Relaxed structures: P42/mnm GeO2(101) on P63mc BeO(10-10)

1 cell of GeO2(101) on 2 of BeO(10-10), with [010] along [0001]; the film is strained by +2.3% and −0.8% in the plane and −0.3% along its normal. The learned potential PET-MAD placed the film on the substrate, for up to three pairs of terminations. DFT then relaxed up to 6 Å on each side of the interface, with the rest of the substrate held and the rest of the film rigid, and the same atoms of each slab alone.

The interface (28 Be, 16 Ge and 60 O atoms), relaxed in r2SCAN+rVV10:
104
Lattice="0 4.3662 0 -5.3774 0 0 0 0 48" pbc="T T F"
O -2.69 2.743 6.738
O -0.001 2.743 6.738
Be -2.69 4.226 6.96
Be -0.002 4.226 6.96
O -4.035 0.538 7.437
O -1.346 0.538 7.437
Be -4.034 2.197 7.372
Be -1.345 2.197 7.372
O -4.034 2.722 9.03
O -1.345 2.722 9.03
Be -4.033 4.351 9.061
Be -1.344 4.351 9.061
O -2.689 0.537 9.788
O 0 0.537 9.788
Be -2.689 2.193 9.782
Be -0.001 2.193 9.782
Be -2.689 0 11.343
Be 0 0 11.343
O -2.689 2.716 11.343
O 0 2.716 11.343
O -4.033 0.533 12.119
O -1.344 0.533 12.119
Be -4.033 2.183 12.119
Be -1.344 2.183 12.119
Be -4.033 0 13.671
Be -1.344 0 13.671
O -4.033 2.716 13.671
O -1.344 2.716 13.671
O -2.689 0.533 14.448
O 0 0.533 14.448
Be -2.689 2.183 14.448
Be 0 2.183 14.448
Be -2.689 0 16
Be 0 0 16
O -2.689 2.716 16
O 0 2.716 16
O -4.033 0.533 16.776
O -1.344 0.533 16.776
Be -4.033 2.183 16.776
Be -1.344 2.183 16.776
Be -4.023 0 18.336
O -4.023 2.718 18.314
O -1.336 2.718 18.311
Be -1.367 4.365 18.333
O -2.692 0.545 19.138
O -0.029 0.528 19.111
Be -5.367 2.175 19.064
Be -2.669 2.192 19.097
O -5.318 2.7 20.592
O -2.633 2.752 20.615
Be -5.325 4.31 20.616
Be -2.76 0 20.774
O -4.145 0.454 21.42
Be -3.958 2.056 21.38
Be -1.256 2.278 21.371
O -1.59 0.714 21.708
O -3.601 2.349 22.902
O -0.904 2.769 22.892
Ge -2.052 1.387 23.528
Ge -4.784 3.517 23.652
O -3.2 0.094 24.28
O -0.474 0.548 24.278
O -1.951 2.228 25.238
O -4.646 2.735 25.295
Ge -0.431 1.388 25.973
Ge -3.093 3.576 25.962
O -1.581 0.057 26.695
O -4.276 0.535 26.701
O -0.357 2.236 27.637
O -3.035 2.719 27.627
Ge -4.211 1.385 28.362
Ge -1.522 3.568 28.363
O -5.374 0.059 29.099
O -2.688 0.529 29.097
O -4.123 2.24 30.026
O -1.437 2.709 30.025
Ge -2.602 1.385 30.761
Ge -5.29 3.568 30.762
O -3.764 0.059 31.498
O -1.079 0.529 31.496
O -2.513 2.24 32.425
O -5.205 2.709 32.423
Ge -0.992 1.385 33.16
Ge -3.68 3.568 33.161
O -2.155 0.059 33.897
O -4.847 0.529 33.895
O -0.904 2.24 34.823
O -3.595 2.709 34.822
Ge -4.76 1.385 35.559
Ge -2.071 3.568 35.56
O -0.581 0.07 36.311
O -3.268 0.517 36.31
O -4.662 2.295 37.196
O -1.977 2.658 37.197
Ge -3.176 1.434 37.958
Ge -0.486 3.516 37.957
O -4.428 0.182 38.665
O -1.74 0.405 38.662
O -3.072 2.159 39.671
O -0.384 2.789 39.671
Ge -2.004 0.915 40.38
Ge -4.693 4.032 40.382
O -0.527 0.645 41.275
O -3.216 4.304 41.276

The strained slab of P42/mnm GeO2(101) alone (16 Ge and 32 O atoms), relaxed in r2SCAN+rVV10:
48
Lattice="0 4.3662 0 -5.3774 0 0 0 0 32" pbc="T T F"
O -3.077 2.128 6.691
O -0.388 2.829 6.69
Ge -1.602 1.85 7.583
Ge -4.291 3.107 7.583
O -0.532 0.606 8.288
O -3.221 4.351 8.288
O -1.851 2.376 9.296
O -4.54 2.58 9.297
Ge -0.424 1.336 10.005
Ge -3.113 3.62 10.005
O -1.626 0.118 10.764
O -4.315 0.472 10.764
O -0.33 2.258 11.649
O -3.019 2.698 11.649
Ge -4.218 1.387 12.402
Ge -1.529 3.57 12.403
O -0.004 0.06 13.139
O -2.696 0.531 13.137
O -4.13 2.242 14.065
O -1.444 2.711 14.064
Ge -2.609 1.387 14.8
Ge -5.297 3.57 14.802
O -3.772 0.06 15.537
O -1.087 0.531 15.536
O -2.521 2.242 16.464
O -5.212 2.711 16.463
Ge -1 1.387 17.199
Ge -3.688 3.57 17.201
O -2.162 0.06 17.936
O -4.855 0.531 17.934
O -0.911 2.242 18.863
O -3.603 2.711 18.861
Ge -4.768 1.387 19.598
Ge -2.078 3.57 19.599
O -3.276 0.519 20.349
O -0.589 0.071 20.351
O -4.669 2.296 21.235
O -1.985 2.659 21.237
Ge -3.184 1.435 21.997
Ge -0.494 3.518 21.997
O -4.436 0.183 22.704
O -1.747 0.406 22.701
O -3.08 2.16 23.71
O -0.392 2.791 23.71
Ge -2.011 0.916 24.419
Ge -4.7 4.033 24.421
O -0.535 0.646 25.314
O -3.224 4.306 25.315
